Relaxed point defects in WO3 (P21/c)

Each is one defect in a periodic cell, named by the atoms that it adds and removes. Nearby atoms may have rearranged, and its site needn't be the most stable one. Unless it was free, the lattice is the bulk crystal's, which may come from another functional.

One interstitial F atom (FO48W16, atomic moments summing to 0.9 μB), loosely relaxed in HSE06:
65
Lattice="0 -10.3865 0 10.57 0 0.0106 5.0921 -5.1933 7.7446" pbc="T T T"
O 3.932 -1.597 0.031
O 9.237 -1.594 0.04
O 3.959 -6.735 0.079
O 9.247 -6.744 0.053
F 1.47 -5.787 0.521
W 1.159 -4.043 1.541
W 6.555 -9.27 1.646
O 7.753 -10.613 1.737
O 2.451 -10.51 1.739
O 5.058 -10.256 1.685
O 10.338 -10.218 1.709
W 1.208 -9.127 1.667
O 5.052 -5.043 1.691
W 6.502 -3.949 1.664
O 7.671 -5.386 1.751
O 10.167 -4.9 1.776
O 5.519 -7.649 2.129
O 10.717 -7.575 2.145
O 2.522 -5.272 2.085
O 2.701 -2.795 2.108
O 5.408 -2.428 2.113
O 10.754 -2.435 2.089
W 3.829 -11.798 2.178
W 9.239 -11.82 2.205
O 8.063 -8.013 2.153
O 2.787 -7.947 2.16
W 4.034 -6.652 2.216
W 9.136 -6.578 2.205
O 8.065 -2.806 2.173
O 6.481 -9.409 3.799
O 11.752 -9.37 3.823
O 6.462 -4.174 3.833
O 11.695 -4.128 3.813
O 3.845 -11.457 3.892
O 9.23 -11.456 3.914
O 4.018 -6.265 3.922
O 9.141 -6.234 3.917
W 6.457 -9.005 5.502
W 11.738 -8.998 5.531
O 7.611 -7.629 5.515
W 6.452 -3.802 5.539
W 11.732 -3.819 5.523
O 4.916 -13.188 5.612
O 7.613 -12.818 5.58
O 12.893 -12.835 5.586
O 4.918 -8.003 5.57
O 10.2 -8.004 5.608
O 12.9 -7.637 5.56
O 10.199 -13.192 5.674
O 13.205 -5.079 5.936
O 5.298 -10.557 5.991
O 13.184 -10.257 6.001
O 7.921 -10.242 5.977
O 10.598 -5.395 6.02
O 7.91 -5.053 6.01
W 9.133 -11.607 6.1
W 14.405 -11.607 6.081
O 10.601 -10.571 6.05
W 9.116 -6.418 6.069
W 14.434 -6.423 6.076
O 5.326 -5.373 6.068
O 6.376 -8.642 7.644
O 11.735 -14.077 7.689
O 6.4 -13.993 7.702
O 11.7 -8.807 7.699

One interstitial F atom (FO48W16, charge -1), loosely relaxed in HSE06:
65
Lattice="0 -10.3865 0 10.57 0 0.0106 5.0921 -5.1933 7.7446" pbc="T T T"
O 3.971 -6.822 0.049
O 9.187 -6.648 0.085
O 3.892 -1.701 0.102
O 9.231 -1.632 0.066
O 5.032 -5.025 1.648
O 7.755 -10.54 1.742
O 10.337 -10.219 1.683
W 1.245 -9.191 1.658
W 6.534 -9.177 1.692
O 2.441 -5.367 1.714
W 1.252 -3.981 1.684
W 6.51 -3.993 1.679
O 2.449 -10.554 1.829
O 5.078 -10.219 1.817
O 10.324 -4.987 1.768
O 7.717 -5.336 1.883
O 10.757 -7.583 2.047
O 5.469 -2.378 2.066
W 3.92 -11.801 2.214
W 9.198 -11.787 2.222
O 2.767 -7.976 2.193
O 8.065 -7.962 2.155
O 5.462 -7.584 2.156
W 3.915 -6.597 2.206
W 9.225 -6.588 2.238
O 2.773 -2.803 2.207
O 8.048 -2.774 2.211
O 10.747 -2.387 2.16
O 11.642 -9.3 3.84
O 11.829 -4.158 3.827
O 6.26 -4.056 3.78
O 3.929 -11.476 3.938
O 9.179 -11.394 3.926
O 6.563 -9.326 3.852
O 9.269 -6.298 3.948
O 3.893 -6.192 3.905
W 6.383 -3.809 5.51
W 11.775 -3.824 5.545
O 10.243 -13.187 5.576
O 7.628 -12.882 5.561
O 12.905 -12.813 5.637
W 6.524 -8.969 5.569
W 11.647 -8.949 5.561
O 4.979 -7.951 5.601
O 12.897 -7.617 5.572
O 7.702 -5.213 5.601
O 4.908 -13.145 5.727
O 10.216 -7.906 5.734
O 7.703 -7.657 5.681
O 13.185 -10.21 5.939
O 10.76 -5.474 5.918
O 5.311 -10.522 6.041
O 7.899 -10.308 6.042
O 13.231 -5.035 6.046
W 9.128 -11.657 6.087
W 14.394 -11.533 6.107
O 10.58 -10.56 6.053
W 14.394 -6.449 6.104
O 5.253 -5.342 6.069
W 9.114 -6.187 6.229
F 9.075 -14.959 7.305
O 6.48 -14.091 7.688
O 11.666 -14.046 7.719
O 11.768 -8.859 7.71
O 6.402 -8.807 7.72
